Relaxed structures: P-43m Cu3VS4(110) on F-43m SiC(110)

1 cell of Cu3VS4(110) on 3 of SiC(110), with [001] along [1-1-2]; the film is strained by −0.3% and −0.3% in the plane and +0.3% along its normal. The learned potential PET-MAD placed the film on the substrate, for up to three pairs of terminations. DFT then relaxed up to 6 Å on each side of the interface, with the rest of the substrate held and the rest of the film rigid, and the same atoms of each slab alone.

The interface (36 C, 18 Cu, 24 S, 36 Si and 6 V atoms), relaxed in r2SCAN+rVV10:
120
Lattice="3.0762 4.3503 0 -6.1523 4.3503 0 0 0 56" pbc="T T F"
C -0.002 1.129 7.36
C -3.079 5.479 7.36
C -0.002 5.479 7.36
Si -1.542 1.952 7.597
Si -4.618 6.303 7.597
Si -1.542 6.303 7.597
Si -0.001 0.003 8.829
Si -3.077 4.353 8.829
Si -0.001 4.353 8.829
C -4.616 3.291 8.866
C -1.54 3.291 8.866
C 1.536 3.291 8.866
C -0.002 1.084 10.411
Si -1.539 2.173 10.437
Si 1.537 2.173 10.437
C -3.078 5.435 10.411
C -0.002 5.435 10.411
Si -1.539 6.523 10.437
Si -0.001 0.002 11.951
C -4.616 3.267 11.955
C -1.54 3.267 11.955
C 1.536 3.267 11.955
Si -3.077 4.353 11.951
Si -0.001 4.353 11.951
C 0 1.088 13.49
Si -1.538 2.175 13.49
Si 1.538 2.175 13.49
C -3.076 5.438 13.49
C 0 5.438 13.49
Si -1.538 6.525 13.49
Si 0 0 15.028
C -4.614 3.263 15.028
C -1.538 3.263 15.028
C 1.538 3.263 15.028
Si -3.076 4.35 15.028
Si 0 4.35 15.028
C 0 1.088 16.566
Si -1.538 2.175 16.566
Si 1.538 2.175 16.566
C -3.076 5.438 16.566
C 0 5.438 16.566
Si -1.538 6.525 16.566
Si 0 0 18.104
C -4.614 3.263 18.104
C -1.538 3.263 18.104
C 1.538 3.263 18.104
Si -3.076 4.35 18.104
Si 0 4.35 18.104
C 0.002 1.097 19.641
Si -1.54 2.184 19.648
C -3.076 5.439 19.648
C 0.002 5.441 19.641
Si -4.609 6.53 19.648
Si -1.538 6.528 19.644
C -1.538 3.261 21.184
C 1.546 3.269 21.191
Si -6.14 4.349 21.16
Si -3.078 4.347 21.19
Si -0.001 4.35 21.17
C -1.537 7.603 21.175
C 0.014 1.141 22.713
C 0.006 5.471 22.727
Si -4.589 6.526 22.749
Si -1.531 2.196 22.774
C -3.074 5.443 22.753
Si -1.548 6.524 22.756
Si -0.027 4.179 24.033
Si -3.029 8.544 23.996
C -4.616 3.28 24.207
C 1.552 3.347 24.239
Si -3.064 4.201 24.18
C -1.519 3.277 24.256
Cu -3.89 7.267 26.021
S -3.321 5.145 26.2
S -0.251 6.129 27.825
V -2.396 6.156 27.907
S -3.164 8.247 27.885
Cu -3.943 3.951 27.999
S -3.11 5.139 29.738
Cu -0.824 5.111 29.764
Cu -3.935 7.261 29.789
S -0.05 2.972 29.87
Cu -0.846 1.841 31.673
V 0.689 4.018 31.667
S -0.042 6.1 31.665
S -3.255 8.365 31.665
S -0.043 2.983 33.469
Cu -0.846 5.114 33.557
Cu -3.922 7.284 33.559
S -3.12 5.155 33.651
Cu -3.921 4.017 35.456
V -2.386 6.192 35.454
S -0.178 6.191 35.454
S -3.121 8.272 35.452
Cu -0.845 5.109 37.349
S -3.119 5.158 37.259
Cu -3.922 7.289 37.347
S -0.044 2.98 37.441
Cu -0.845 1.842 39.245
V 0.69 4.017 39.244
S -0.045 6.096 39.242
S -3.255 8.366 39.244
S -0.043 2.983 41.049
Cu -0.846 5.114 41.136
Cu -3.922 7.284 41.139
S -3.12 5.155 41.23
Cu -3.921 4.017 43.035
V -2.386 6.192 43.033
S -0.178 6.191 43.034
S -3.121 8.272 43.031
S -3.117 5.158 44.835
Cu -0.84 5.077 44.915
S -0.012 2.963 45.046
Cu -3.885 7.315 44.951
S -0.073 6.155 46.767
Cu -0.864 1.859 46.85
V 0.711 4.009 46.852
S -3.297 8.364 46.882
Cu -1.06 4.967 48.298
S -0.129 3.035 48.663

The strained slab of P-43m Cu3VS4(110) alone (18 Cu, 24 S and 6 V atoms), relaxed in r2SCAN+rVV10:
48
Lattice="3.0762 4.3503 0 -6.1523 4.3503 0 0 0 35.84" pbc="T T F"
S -3.211 5.254 6.624
Cu -4.043 7.233 6.902
Cu -3.932 4.072 8.431
V -2.372 6.231 8.432
S -0.215 6.239 8.385
S -3.147 8.367 8.524
S -3.084 5.176 10.242
Cu -0.799 5.18 10.307
S -0.027 3.027 10.435
Cu -3.9 7.286 10.379
Cu -0.833 1.889 12.236
V 0.703 4.067 12.236
S -0.031 6.145 12.232
S -3.241 8.411 12.245
S -0.03 3.027 14.039
Cu -0.833 5.158 14.126
Cu -3.909 7.328 14.128
S -3.108 5.199 14.22
Cu -3.908 4.061 16.025
V -2.373 6.236 16.023
S -0.166 6.235 16.024
S -3.108 8.316 16.021
S -3.107 5.202 17.828
Cu -0.833 5.153 17.918
Cu -3.909 7.333 17.916
S -0.031 3.024 18.01
Cu -0.832 1.886 19.815
V 0.703 4.061 19.813
S -0.032 6.14 19.811
S -3.242 8.41 19.813
S -0.03 3.027 21.618
Cu -0.833 5.158 21.706
Cu -3.909 7.328 21.708
S -3.108 5.199 21.799
Cu -3.908 4.061 23.604
V -2.373 6.236 23.602
S -0.166 6.235 23.603
S -3.108 8.316 23.6
S -3.104 5.202 25.404
Cu -0.827 5.121 25.484
Cu -3.872 7.359 25.52
S 0.001 3.007 25.615
S -0.06 6.199 27.336
Cu -0.851 1.903 27.419
V 0.724 4.053 27.422
S 2.868 4.058 27.451
Cu -1.047 5.011 28.867
S -0.116 3.079 29.232
